Relaxed structures from a DFT study of the reaction Cl* + H* → HCl(g) (recombinative desorption) at the two atoms of one dimer (Si-Cl and Si-H) on otherwise clean Si(001)-2×1, with one Ge atom in the nearest like top site that isn't bonded to the site

They can include metastable forms and reference structures, such as a clean host or a free molecule. Learned potentials proposed many of the starting structures, and made any amorphous part.

A slab (ClGeH33Si111), relaxed in r2SCAN+rVV10 with the first 64 atoms held:
146
Lattice="15.3748 0 0 0 15.3748 0 0 0 22.5" pbc="T T F"
H 1.922 0.789 6
H 5.766 0.789 6
H 9.609 0.789 6
H 13.453 0.789 6
H 1.922 3.055 6
H 5.766 3.055 6
H 9.609 3.055 6
H 13.453 3.055 6
H 1.922 4.633 6
H 5.766 4.633 6
H 9.609 4.633 6
H 13.453 4.633 6
H 1.922 6.899 6
H 5.766 6.899 6
H 9.609 6.899 6
H 13.453 6.899 6
H 1.922 8.476 6
H 5.766 8.476 6
H 9.609 8.476 6
H 13.453 8.476 6
H 1.922 10.742 6
H 5.766 10.742 6
H 9.609 10.742 6
H 13.453 10.742 6
H 1.922 12.32 6
H 5.766 12.32 6
H 9.609 12.32 6
H 13.453 12.32 6
H 1.922 14.586 6
H 5.766 14.586 6
H 9.609 14.586 6
H 13.453 14.586 6
Si 1.922 1.922 6.968
Si 5.766 1.922 6.968
Si 9.609 1.922 6.968
Si 13.453 1.922 6.968
Si 1.922 5.766 6.968
Si 5.766 5.766 6.968
Si 9.609 5.766 6.968
Si 13.453 5.766 6.968
Si 1.922 9.609 6.968
Si 5.766 9.609 6.968
Si 9.609 9.609 6.968
Si 13.453 9.609 6.968
Si 1.922 13.453 6.968
Si 5.766 13.453 6.968
Si 9.609 13.453 6.968
Si 13.453 13.453 6.968
Si 0 1.922 8.327
Si 3.844 1.922 8.327
Si 7.687 1.922 8.327
Si 11.531 1.922 8.327
Si 0 5.766 8.327
Si 3.844 5.766 8.327
Si 7.687 5.766 8.327
Si 11.531 5.766 8.327
Si 0 9.609 8.327
Si 3.844 9.609 8.327
Si 7.687 9.609 8.327
Si 11.531 9.609 8.327
Si 0 13.453 8.327
Si 3.844 13.453 8.327
Si 7.687 13.453 8.327
Si 11.531 13.453 8.327
Si 3.861 -0.001 9.687
Si 7.624 0.001 9.685
Si 11.544 0 9.687
Si 15.31 0 9.68
Si 3.905 3.841 9.68
Si 7.672 3.842 9.687
Si 11.586 3.845 9.688
Si 15.355 3.844 9.685
Si 3.859 7.688 9.684
Si 7.631 7.687 9.679
Si 11.561 7.687 9.677
Si 15.314 7.688 9.681
Si 3.903 11.533 9.679
Si 7.672 11.532 9.687
Si 11.588 11.53 9.686
Si 15.356 11.531 9.685
Si 1.889 -0.001 10.939
Si 9.576 0.001 10.949
Si 1.951 3.844 10.939
Si 1.892 7.688 10.942
Si 9.593 7.685 10.925
Si 1.951 11.532 10.939
Si 9.632 3.848 10.959
Si 9.634 11.525 10.955
Si 13.425 0 11.139
Si 5.791 3.833 11.137
Si 13.478 3.848 11.143
Si 5.741 7.688 11.132
Si 13.433 7.688 11.141
Si 5.788 11.54 11.133
Si 13.479 11.528 11.142
Si 5.738 15.372 11.147
Si 1.921 1.922 12.265
Si 9.614 1.921 12.286
Si 1.923 5.764 12.268
Si 9.651 5.78 12.264
Si 1.923 9.611 12.268
Si 9.65 9.591 12.258
Si 1.921 13.453 12.267
Si 9.61 13.452 12.278
Si 13.456 1.921 12.545
Si 5.747 5.761 12.53
Si 5.748 9.616 12.531
Si 13.456 13.453 12.545
Si 5.765 1.917 12.561
Si 13.45 5.768 12.551
Si 13.45 9.61 12.552
Si 5.767 13.452 12.56
Si 7.791 5.819 13.738
Si 7.793 9.586 13.743
Si 0.106 1.815 13.8
Si 7.794 1.771 13.815
Si 3.731 2.027 13.805
Si 11.441 2.034 13.816
Si 3.735 5.655 13.805
Si 11.423 5.712 13.805
Si 0.105 5.872 13.798
Si 0.106 9.502 13.8
Si 3.735 9.722 13.805
Si 11.418 9.661 13.799
Si 3.733 13.347 13.807
Si 11.434 13.355 13.804
Si 0.105 13.558 13.803
Si 7.796 13.563 13.821
Si 2.838 0 14.536
Si 10.557 0.007 14.546
Si 0.99 3.845 14.535
Si 2.858 7.688 14.537
Si 0.99 11.529 14.538
Si 8.736 11.563 14.537
Ge 8.72 3.809 14.623
Si 8.479 7.699 14.974
Si 10.884 7.689 14.982
Si 10.947 11.515 15.231
Si 0.616 0 15.264
Si 3.214 3.842 15.266
Si 11.013 3.869 15.275
Si 0.634 7.687 15.255
Si 3.214 11.534 15.268
Si 8.333 15.36 15.277
H 11.346 7.692 16.4
Cl 7.67 7.692 16.889

A slab (ClGeH33Si111), relaxed in r2SCAN+rVV10 with the first 64 atoms held:
146
Lattice="15.3748 0 0 0 15.3748 0 0 0 22.5" pbc="T T F"
H 1.922 0.789 6
H 5.766 0.789 6
H 9.609 0.789 6
H 13.453 0.789 6
H 1.922 3.055 6
H 5.766 3.055 6
H 9.609 3.055 6
H 13.453 3.055 6
H 1.922 4.633 6
H 5.766 4.633 6
H 9.609 4.633 6
H 13.453 4.633 6
H 1.922 6.899 6
H 5.766 6.899 6
H 9.609 6.899 6
H 13.453 6.899 6
H 1.922 8.476 6
H 5.766 8.476 6
H 9.609 8.476 6
H 13.453 8.476 6
H 1.922 10.742 6
H 5.766 10.742 6
H 9.609 10.742 6
H 13.453 10.742 6
H 1.922 12.32 6
H 5.766 12.32 6
H 9.609 12.32 6
H 13.453 12.32 6
H 1.922 14.586 6
H 5.766 14.586 6
H 9.609 14.586 6
H 13.453 14.586 6
Si 1.922 1.922 6.968
Si 5.766 1.922 6.968
Si 9.609 1.922 6.968
Si 13.453 1.922 6.968
Si 1.922 5.766 6.968
Si 5.766 5.766 6.968
Si 9.609 5.766 6.968
Si 13.453 5.766 6.968
Si 1.922 9.609 6.968
Si 5.766 9.609 6.968
Si 9.609 9.609 6.968
Si 13.453 9.609 6.968
Si 1.922 13.453 6.968
Si 5.766 13.453 6.968
Si 9.609 13.453 6.968
Si 13.453 13.453 6.968
Si 0 1.922 8.327
Si 3.844 1.922 8.327
Si 7.687 1.922 8.327
Si 11.531 1.922 8.327
Si 0 5.766 8.327
Si 3.844 5.766 8.327
Si 7.687 5.766 8.327
Si 11.531 5.766 8.327
Si 0 9.609 8.327
Si 3.844 9.609 8.327
Si 7.687 9.609 8.327
Si 11.531 9.609 8.327
Si 0 13.453 8.327
Si 3.844 13.453 8.327
Si 7.687 13.453 8.327
Si 11.531 13.453 8.327
Si 3.907 -0.001 9.679
Si 7.677 0.002 9.69
Si 11.594 0.002 9.686
Si 15.357 0 9.688
Si 3.862 3.843 9.683
Si 7.628 3.845 9.686
Si 11.548 3.842 9.686
Si 15.316 3.842 9.679
Si 3.904 7.688 9.68
Si 7.662 7.686 9.681
Si 11.589 7.686 9.68
Si 15.359 7.688 9.685
Si 3.861 11.531 9.684
Si 7.63 11.53 9.687
Si 11.546 11.532 9.686
Si 15.313 11.533 9.68
Si 1.954 0 10.941
Si 1.893 3.844 10.939
Si 1.953 7.687 10.942
Si 9.631 7.681 10.933
Si 1.892 11.531 10.939
Si 9.646 0.011 10.957
Si 9.585 3.849 10.95
Si 9.584 11.527 10.955
Si 13.48 0 11.147
Si 5.737 3.845 11.14
Si 13.431 3.835 11.132
Si 5.785 7.688 11.139
Si 13.478 7.687 11.135
Si 5.737 11.528 11.14
Si 13.427 11.539 11.136
Si 5.792 15.372 11.137
Si 1.926 1.923 12.267
Si 9.603 1.937 12.293
Si 1.924 5.764 12.268
Si 9.571 5.771 12.267
Si 1.923 9.611 12.268
Si 9.579 9.594 12.262
Si 1.923 13.452 12.266
Si 9.607 13.456 12.279
Si 5.763 1.918 12.541
Si 5.766 5.766 12.545
Si 13.469 5.758 12.531
Si 5.766 9.61 12.548
Si 13.466 9.615 12.534
Si 5.762 13.452 12.546
Si 13.456 1.923 12.555
Si 13.45 13.453 12.559
Si 3.741 1.817 13.802
Si 11.434 1.82 13.825
Si 0.112 2.028 13.804
Si 7.774 2.023 13.813
Si 0.111 5.652 13.802
Si 7.79 5.701 13.793
Si 11.43 5.786 13.754
Si 3.741 5.874 13.801
Si 3.739 9.503 13.803
Si 11.426 9.569 13.759
Si 0.108 9.72 13.803
Si 7.798 9.67 13.79
Si 0.109 13.345 13.805
Si 7.784 13.346 13.807
Si 3.738 13.558 13.802
Si 11.421 13.569 13.819
Si 1.002 -0.001 14.535
Si 8.659 0.001 14.536
Si 2.861 3.846 14.541
Si 0.99 7.686 14.53
Si 2.853 11.529 14.539
Si 10.488 11.56 14.54
Si 10.493 3.81 14.567
Si 8.34 7.683 14.939
Si 10.749 7.676 14.994
Si 8.277 11.51 15.233
Si 3.224 0 15.26
Si 10.884 0.005 15.267
Si 0.633 3.841 15.265
Si 3.211 7.688 15.258
Si 0.628 11.532 15.266
Ge 8.208 3.862 15.391
H 11.286 7.677 16.385
Cl 7.601 7.681 16.883

A slab (GeH32Si111), relaxed in r2SCAN+rVV10 with the first 64 atoms held:
144
Lattice="15.3748 0 0 0 15.3748 0 0 0 22.5" pbc="T T F"
H 1.922 0.789 6
H 5.766 0.789 6
H 9.609 0.789 6
H 13.453 0.789 6
H 1.922 3.055 6
H 5.766 3.055 6
H 9.609 3.055 6
H 13.453 3.055 6
H 1.922 4.633 6
H 5.766 4.633 6
H 9.609 4.633 6
H 13.453 4.633 6
H 1.922 6.899 6
H 5.766 6.899 6
H 9.609 6.899 6
H 13.453 6.899 6
H 1.922 8.476 6
H 5.766 8.476 6
H 9.609 8.476 6
H 13.453 8.476 6
H 1.922 10.742 6
H 5.766 10.742 6
H 9.609 10.742 6
H 13.453 10.742 6
H 1.922 12.32 6
H 5.766 12.32 6
H 9.609 12.32 6
H 13.453 12.32 6
H 1.922 14.586 6
H 5.766 14.586 6
H 9.609 14.586 6
H 13.453 14.586 6
Si 1.922 1.922 6.968
Si 5.766 1.922 6.968
Si 9.609 1.922 6.968
Si 13.453 1.922 6.968
Si 1.922 5.766 6.968
Si 5.766 5.766 6.968
Si 9.609 5.766 6.968
Si 13.453 5.766 6.968
Si 1.922 9.609 6.968
Si 5.766 9.609 6.968
Si 9.609 9.609 6.968
Si 13.453 9.609 6.968
Si 1.922 13.453 6.968
Si 5.766 13.453 6.968
Si 9.609 13.453 6.968
Si 13.453 13.453 6.968
Si 0 1.922 8.327
Si 3.844 1.922 8.327
Si 7.687 1.922 8.327
Si 11.531 1.922 8.327
Si 0 5.766 8.327
Si 3.844 5.766 8.327
Si 7.687 5.766 8.327
Si 11.531 5.766 8.327
Si 0 9.609 8.327
Si 3.844 9.609 8.327
Si 7.687 9.609 8.327
Si 11.531 9.609 8.327
Si 0 13.453 8.327
Si 3.844 13.453 8.327
Si 7.687 13.453 8.327
Si 11.531 13.453 8.327
Si 3.902 0.001 9.678
Si 7.67 0.002 9.688
Si 11.574 0.001 9.693
Si 15.352 0 9.687
Si 3.867 3.844 9.684
Si 7.63 3.844 9.68
Si 11.556 3.844 9.672
Si 15.324 3.843 9.673
Si 3.902 7.686 9.678
Si 7.668 7.686 9.687
Si 11.573 7.687 9.693
Si 15.353 7.687 9.686
Si 3.866 11.531 9.685
Si 7.643 11.53 9.691
Si 11.552 11.531 9.682
Si 15.318 11.531 9.678
Si 1.949 0 10.939
Si 1.897 3.843 10.938
Si 9.595 3.846 10.924
Si 1.949 7.687 10.939
Si 1.896 11.531 10.938
Si 9.623 0.005 10.975
Si 9.62 7.684 10.974
Si 9.601 11.528 10.959
Si 5.785 0.008 11.134
Si 5.742 3.845 11.142
Si 13.439 3.842 11.116
Si 5.784 7.679 11.135
Si 13.471 7.689 11.138
Si 5.746 11.53 11.14
Si 13.434 11.532 11.131
Si 13.471 15.373 11.141
Si 1.923 1.923 12.265
Si 9.573 1.949 12.275
Si 9.568 5.744 12.272
Si 1.923 5.764 12.265
Si 1.92 9.609 12.265
Si 9.605 9.611 12.294
Si 9.609 13.448 12.287
Si 1.92 13.453 12.265
Si 13.472 1.934 12.532
Si 13.476 5.753 12.527
Si 5.744 9.602 12.539
Si 13.469 9.613 12.544
Si 13.465 13.449 12.548
Si 5.741 13.459 12.537
Si 5.766 1.924 12.551
Si 5.768 5.764 12.553
Si 3.737 1.816 13.8
Si 11.441 1.907 13.77
Si 0.111 2.033 13.802
Si 7.782 2.048 13.81
Si 0.112 5.651 13.802
Si 7.788 5.656 13.809
Si 11.444 5.77 13.758
Si 3.738 5.872 13.799
Si 3.729 9.499 13.803
Si 7.767 9.609 13.782
Si 11.442 9.6 13.785
Si 0.111 9.72 13.803
Si 0.111 13.342 13.803
Si 7.766 13.435 13.775
Si 11.434 13.469 13.786
Si 3.728 13.565 13.804
Si 0.988 0 14.534
Si 2.852 3.844 14.536
Si 0.987 7.686 14.533
Si 2.853 11.532 14.537
Si 10.465 3.842 14.589
Si 8.515 0.04 14.716
Si 8.433 7.646 14.832
Si 10.747 7.672 14.904
Si 8.436 11.525 14.929
Si 10.768 11.532 14.892
Si 10.795 0.012 14.969
Si 3.21 0.005 15.262
Si 0.628 3.842 15.268
Si 3.208 7.684 15.26
Si 0.63 11.531 15.266
Ge 8.18 3.85 15.429

A slab (GeH32Si111), relaxed in r2SCAN+rVV10 with the first 64 atoms held:
144
Lattice="15.3748 0 0 0 15.3748 0 0 0 22.5" pbc="T T F"
H 1.922 0.789 6
H 5.766 0.789 6
H 9.609 0.789 6
H 13.453 0.789 6
H 1.922 3.055 6
H 5.766 3.055 6
H 9.609 3.055 6
H 13.453 3.055 6
H 1.922 4.633 6
H 5.766 4.633 6
H 9.609 4.633 6
H 13.453 4.633 6
H 1.922 6.899 6
H 5.766 6.899 6
H 9.609 6.899 6
H 13.453 6.899 6
H 1.922 8.476 6
H 5.766 8.476 6
H 9.609 8.476 6
H 13.453 8.476 6
H 1.922 10.742 6
H 5.766 10.742 6
H 9.609 10.742 6
H 13.453 10.742 6
H 1.922 12.32 6
H 5.766 12.32 6
H 9.609 12.32 6
H 13.453 12.32 6
H 1.922 14.586 6
H 5.766 14.586 6
H 9.609 14.586 6
H 13.453 14.586 6
Si 1.922 1.922 6.968
Si 5.766 1.922 6.968
Si 9.609 1.922 6.968
Si 13.453 1.922 6.968
Si 1.922 5.766 6.968
Si 5.766 5.766 6.968
Si 9.609 5.766 6.968
Si 13.453 5.766 6.968
Si 1.922 9.609 6.968
Si 5.766 9.609 6.968
Si 9.609 9.609 6.968
Si 13.453 9.609 6.968
Si 1.922 13.453 6.968
Si 5.766 13.453 6.968
Si 9.609 13.453 6.968
Si 13.453 13.453 6.968
Si 0 1.922 8.327
Si 3.844 1.922 8.327
Si 7.687 1.922 8.327
Si 11.531 1.922 8.327
Si 0 5.766 8.327
Si 3.844 5.766 8.327
Si 7.687 5.766 8.327
Si 11.531 5.766 8.327
Si 0 9.609 8.327
Si 3.844 9.609 8.327
Si 7.687 9.609 8.327
Si 11.531 9.609 8.327
Si 0 13.453 8.327
Si 3.844 13.453 8.327
Si 7.687 13.453 8.327
Si 11.531 13.453 8.327
Si 3.908 -0.001 9.68
Si 7.674 0.002 9.689
Si 11.593 0.001 9.685
Si 15.36 0 9.684
Si 3.861 3.844 9.685
Si 7.621 3.844 9.681
Si 11.548 3.843 9.685
Si 15.312 3.844 9.68
Si 3.908 7.688 9.68
Si 7.674 7.686 9.689
Si 11.594 7.686 9.684
Si 15.36 7.688 9.684
Si 3.858 11.531 9.685
Si 7.621 11.531 9.681
Si 11.546 11.531 9.685
Si 15.309 11.531 9.681
Si 1.955 0.001 10.939
Si 1.891 3.845 10.938
Si 9.577 3.842 10.937
Si 1.955 7.69 10.939
Si 1.888 11.533 10.94
Si 9.576 11.53 10.938
Si 9.642 0.008 10.952
Si 9.643 7.677 10.952
Si 5.736 3.844 11.142
Si 13.427 3.844 11.137
Si 5.793 7.689 11.139
Si 13.483 7.689 11.139
Si 5.735 11.531 11.141
Si 13.423 11.531 11.141
Si 5.793 15.373 11.139
Si 13.483 15.373 11.139
Si 1.923 1.924 12.266
Si 9.603 1.935 12.282
Si 9.603 5.75 12.281
Si 1.923 5.767 12.265
Si 1.921 9.611 12.267
Si 9.607 9.608 12.269
Si 1.921 13.454 12.267
Si 9.606 13.451 12.268
Si 5.765 1.918 12.546
Si 13.459 1.921 12.543
Si 5.765 5.769 12.546
Si 13.459 5.766 12.544
Si 5.765 9.61 12.549
Si 13.453 9.609 12.55
Si 5.764 13.452 12.55
Si 13.453 13.453 12.55
Si 3.739 1.813 13.801
Si 11.438 1.828 13.8
Si 0.109 2.028 13.8
Si 7.781 2.026 13.812
Si 0.108 5.656 13.801
Si 7.782 5.661 13.811
Si 3.738 5.873 13.799
Si 11.438 5.863 13.801
Si 3.737 9.503 13.803
Si 11.425 9.504 13.802
Si 0.106 9.716 13.803
Si 7.79 9.72 13.805
Si 0.105 13.343 13.804
Si 7.791 13.342 13.804
Si 3.737 13.56 13.803
Si 11.424 13.561 13.801
Si 8.673 0 14.52
Si 2.855 3.843 14.534
Si 0.991 7.686 14.535
Si 8.672 7.687 14.522
Si 2.849 11.531 14.536
Si 10.538 11.532 14.537
Si 0.991 15.372 14.535
Si 10.566 3.845 14.563
Si 10.896 0.007 15.248
Si 3.215 0 15.261
Si 0.63 3.842 15.261
Si 3.215 7.687 15.26
Si 10.897 7.683 15.251
Si 0.625 11.529 15.265
Si 8.315 11.531 15.265
Ge 8.268 3.844 15.41

A slab (GeH32Si111), relaxed in r2SCAN+rVV10 with the first 64 atoms held:
144
Lattice="15.3748 0 0 0 15.3748 0 0 0 22.5" pbc="T T F"
H 1.922 0.789 6
H 5.766 0.789 6
H 9.609 0.789 6
H 13.453 0.789 6
H 1.922 3.055 6
H 5.766 3.055 6
H 9.609 3.055 6
H 13.453 3.055 6
H 1.922 4.633 6
H 5.766 4.633 6
H 9.609 4.633 6
H 13.453 4.633 6
H 1.922 6.899 6
H 5.766 6.899 6
H 9.609 6.899 6
H 13.453 6.899 6
H 1.922 8.476 6
H 5.766 8.476 6
H 9.609 8.476 6
H 13.453 8.476 6
H 1.922 10.742 6
H 5.766 10.742 6
H 9.609 10.742 6
H 13.453 10.742 6
H 1.922 12.32 6
H 5.766 12.32 6
H 9.609 12.32 6
H 13.453 12.32 6
H 1.922 14.586 6
H 5.766 14.586 6
H 9.609 14.586 6
H 13.453 14.586 6
Si 1.922 1.922 6.968
Si 5.766 1.922 6.968
Si 9.609 1.922 6.968
Si 13.453 1.922 6.968
Si 1.922 5.766 6.968
Si 5.766 5.766 6.968
Si 9.609 5.766 6.968
Si 13.453 5.766 6.968
Si 1.922 9.609 6.968
Si 5.766 9.609 6.968
Si 9.609 9.609 6.968
Si 13.453 9.609 6.968
Si 1.922 13.453 6.968
Si 5.766 13.453 6.968
Si 9.609 13.453 6.968
Si 13.453 13.453 6.968
Si 0 1.922 8.327
Si 3.844 1.922 8.327
Si 7.687 1.922 8.327
Si 11.531 1.922 8.327
Si 0 5.766 8.327
Si 3.844 5.766 8.327
Si 7.687 5.766 8.327
Si 11.531 5.766 8.327
Si 0 9.609 8.327
Si 3.844 9.609 8.327
Si 7.687 9.609 8.327
Si 11.531 9.609 8.327
Si 0 13.453 8.327
Si 3.844 13.453 8.327
Si 7.687 13.453 8.327
Si 11.531 13.453 8.327
Si 3.858 -0.001 9.683
Si 7.624 0.001 9.682
Si 11.548 0 9.686
Si 15.31 0 9.682
Si 3.91 3.844 9.683
Si 7.672 3.844 9.686
Si 11.595 3.843 9.684
Si 15.358 3.843 9.685
Si 3.859 7.688 9.684
Si 7.625 7.687 9.684
Si 11.548 7.687 9.686
Si 15.309 7.688 9.681
Si 3.908 11.531 9.681
Si 7.671 11.531 9.684
Si 11.596 11.531 9.681
Si 15.358 11.532 9.685
Si 1.889 0 10.94
Si 9.579 0.001 10.943
Si 1.954 3.843 10.939
Si 9.64 3.844 10.944
Si 1.889 7.687 10.938
Si 9.58 7.686 10.945
Si 1.954 11.532 10.939
Si 9.641 11.531 10.938
Si 5.734 -0.001 11.137
Si 13.426 -0.001 11.144
Si 5.796 3.846 11.144
Si 13.482 3.841 11.143
Si 5.736 7.688 11.139
Si 13.425 7.689 11.141
Si 5.793 11.529 11.139
Si 13.482 11.533 11.142
Si 1.923 1.922 12.267
Si 9.611 1.923 12.273
Si 1.92 5.765 12.265
Si 9.613 5.764 12.275
Si 1.921 9.609 12.264
Si 9.611 9.611 12.267
Si 1.923 13.453 12.268
Si 9.608 13.452 12.266
Si 5.762 1.919 12.546
Si 13.453 5.766 12.547
Si 5.764 9.608 12.549
Si 13.453 9.612 12.55
Si 5.764 13.451 12.543
Si 13.453 1.918 12.554
Si 5.762 5.772 12.551
Si 13.453 13.453 12.555
Si 0.109 1.813 13.805
Si 7.788 1.783 13.79
Si 3.738 2.03 13.801
Si 11.428 2.032 13.812
Si 3.733 5.662 13.802
Si 11.433 5.651 13.81
Si 0.105 5.871 13.801
Si 7.792 5.906 13.795
Si 0.107 9.504 13.801
Si 7.793 9.506 13.8
Si 3.735 9.714 13.801
Si 11.425 9.721 13.803
Si 3.74 13.343 13.8
Si 11.42 13.349 13.805
Si 0.11 13.559 13.806
Si 7.789 13.554 13.796
Si 2.863 -0.001 14.537
Si 10.527 0.003 14.532
Si 0.995 3.843 14.536
Si 2.839 7.689 14.535
Si 10.554 7.686 14.533
Si 1.002 11.53 14.536
Si 8.673 11.531 14.534
Ge 8.655 3.843 14.619
Si 0.64 -0.001 15.262
Si 3.219 3.845 15.261
Si 10.965 3.843 15.3
Si 0.615 7.688 15.262
Si 8.331 7.701 15.254
Si 3.226 11.529 15.264
Si 10.895 11.534 15.263
Si 8.302 15.361 15.257

A slab (ClGeH33Si111), relaxed in r2SCAN+rVV10 with the first 64 atoms held:
146
Lattice="15.3748 0 0 0 15.3748 0 0 0 25" pbc="T T F"
H 1.922 0.789 6
H 5.766 0.789 6
H 9.609 0.789 6
H 13.453 0.789 6
H 1.922 3.055 6
H 5.766 3.055 6
H 9.609 3.055 6
H 13.453 3.055 6
H 1.922 4.633 6
H 5.766 4.633 6
H 9.609 4.633 6
H 13.453 4.633 6
H 1.922 6.899 6
H 5.766 6.899 6
H 9.609 6.899 6
H 13.453 6.899 6
H 1.922 8.476 6
H 5.766 8.476 6
H 9.609 8.476 6
H 13.453 8.476 6
H 1.922 10.742 6
H 5.766 10.742 6
H 9.609 10.742 6
H 13.453 10.742 6
H 1.922 12.32 6
H 5.766 12.32 6
H 9.609 12.32 6
H 13.453 12.32 6
H 1.922 14.586 6
H 5.766 14.586 6
H 9.609 14.586 6
H 13.453 14.586 6
Si 1.922 1.922 6.968
Si 5.766 1.922 6.968
Si 9.609 1.922 6.968
Si 13.453 1.922 6.968
Si 1.922 5.766 6.968
Si 5.766 5.766 6.968
Si 9.609 5.766 6.968
Si 13.453 5.766 6.968
Si 1.922 9.609 6.968
Si 5.766 9.609 6.968
Si 9.609 9.609 6.968
Si 13.453 9.609 6.968
Si 1.922 13.453 6.968
Si 5.766 13.453 6.968
Si 9.609 13.453 6.968
Si 13.453 13.453 6.968
Si 0 1.922 8.327
Si 3.844 1.922 8.327
Si 7.687 1.922 8.327
Si 11.531 1.922 8.327
Si 0 5.766 8.327
Si 3.844 5.766 8.327
Si 7.687 5.766 8.327
Si 11.531 5.766 8.327
Si 0 9.609 8.327
Si 3.844 9.609 8.327
Si 7.687 9.609 8.327
Si 11.531 9.609 8.327
Si 0 13.453 8.327
Si 3.844 13.453 8.327
Si 7.687 13.453 8.327
Si 11.531 13.453 8.327
Si 3.907 -0.001 9.679
Si 7.677 0.002 9.69
Si 11.594 0.002 9.686
Si 15.358 0 9.688
Si 3.862 3.843 9.683
Si 7.629 3.845 9.686
Si 11.548 3.842 9.686
Si 15.316 3.842 9.679
Si 3.905 7.688 9.68
Si 7.662 7.686 9.681
Si 11.589 7.686 9.68
Si 15.359 7.688 9.685
Si 3.861 11.531 9.684
Si 7.63 11.53 9.687
Si 11.546 11.532 9.686
Si 15.313 11.533 9.68
Si 1.954 0 10.941
Si 1.893 3.844 10.939
Si 1.953 7.687 10.942
Si 9.631 7.681 10.933
Si 1.892 11.531 10.939
Si 9.646 0.011 10.957
Si 9.585 3.849 10.95
Si 9.585 11.527 10.955
Si 13.48 0 11.147
Si 5.737 3.845 11.14
Si 13.431 3.835 11.132
Si 5.785 7.688 11.139
Si 13.478 7.687 11.135
Si 5.737 11.528 11.14
Si 13.428 11.539 11.136
Si 5.792 15.372 11.137
Si 1.926 1.923 12.267
Si 9.603 1.937 12.293
Si 1.925 5.764 12.268
Si 9.572 5.77 12.267
Si 1.923 9.611 12.268
Si 9.579 9.594 12.262
Si 1.923 13.452 12.266
Si 9.607 13.456 12.279
Si 5.763 1.918 12.541
Si 5.767 5.766 12.545
Si 13.47 5.757 12.531
Si 5.766 9.61 12.548
Si 13.466 9.615 12.534
Si 5.762 13.452 12.546
Si 13.456 1.923 12.555
Si 13.451 13.453 12.559
Si 3.741 1.817 13.802
Si 11.434 1.82 13.825
Si 0.112 2.028 13.804
Si 7.774 2.023 13.813
Si 0.111 5.652 13.802
Si 7.79 5.701 13.793
Si 11.431 5.786 13.754
Si 3.741 5.874 13.801
Si 3.739 9.503 13.803
Si 11.427 9.569 13.759
Si 0.108 9.72 13.803
Si 7.799 9.67 13.79
Si 0.109 13.345 13.805
Si 7.784 13.346 13.808
Si 3.738 13.558 13.802
Si 11.421 13.569 13.819
Si 1.002 -0.001 14.535
Si 8.659 0.001 14.536
Si 2.861 3.846 14.541
Si 0.99 7.686 14.53
Si 2.853 11.529 14.539
Si 10.489 11.56 14.54
Si 10.493 3.81 14.567
Si 8.34 7.683 14.939
Si 10.75 7.676 14.994
Si 8.277 11.51 15.233
Si 3.224 0 15.26
Si 10.884 0.005 15.267
Si 0.634 3.841 15.265
Si 3.211 7.688 15.258
Si 0.628 11.532 15.266
Ge 8.208 3.862 15.391
H 11.287 7.677 16.385
Cl 7.601 7.681 16.883
